Crystal record: K4Pb2Bi3Sb (Cm)

This crystal was modelled from Cs2SnSb2 (Ibam; itself a constructed crystal) by replacing Sn by Pb, then replacing Cs by K, then replacing 75% of the Sb by Bi in an ordered pattern.

How was it computed?
Our DFT code relaxed the cell in r2SCAN, with our DFT code's soft PAW datasets, plane waves to 500 eV, Gaussian smearing of 0.1 eV. A copy was also relaxed with PBEsol (our DFT code) and the machine-learned potential PET-MAD-S 1.6.

Computing times, on virtual CPUs of a shared AMD EPYC server
Method | k-points | One run
r2SCAN (our DFT code) | 6×6×6 | 2.8 min on 2 CPUs
PBEsol (our DFT code) | 6×6×6 | 2.9 min on 1 CPU
HSE06 (our DFT code) | 6×6×6 | 93 s on 16 CPUs
PET-MAD-S 1.6 | n/a | under 1 s on 1 CPU
One run is the wall time to compute the 10-atom cell from scratch, at fixed geometry with those k-points, plus any analysis of its bands, orbitals and charges, which differs between methods.

The density of states is a broadened average over interpolated bands, and can be 20% or more from the value at the Fermi level itself.

Where are the atoms?
The crystal is monoclinic (Cm). Its primitive cell in POSCAR format:
K4Pb2Bi3Sb
1.0
-3.7899 7.3226 3.881
3.7899 -7.3226 3.881
3.844 7.351 -3.881
Pb Bi Sb K
2 3 1 4
Direct
0.7485 0.75 0.9995
0.2494 0.251 0.9995
0.6195 0.6928 0.3123
0.8774 0.192 0.0694
0.1182 0.8007 0.9189
0.3843 0.3135 0.6979
0.867 0.6756 0.5426
0.1389 0.317 0.4559
0.6303 0.1733 0.8036
0.3666 0.8339 0.2005

What does the calculation predict?
Formation energy (eV/atom): r2SCAN gives −0.322, PBEsol gives −0.174, PET-MAD-S 1.6 gives −0.354
Volume per atom (Å³): r2SCAN gives 43.47, PBEsol gives 41.95, PET-MAD-S 1.6 gives 44.30
Bulk modulus (GPa): PET-MAD-S 1.6 gives 13
Density of states within 0.4 eV of E_F (states/eV per atom): r2SCAN gives 0.42, PBEsol gives 0.54

It has no band gap in r2SCAN, and the states at the Fermi level are mainly Bi p. VdW-DF2 in the program VASP disagrees on the density of states within 0.4 eV of E_F, giving 0.80 states/eV per atom.

What is known of its stability?
At 0 K, r2SCAN finds no imaginary vibration at the zone centre.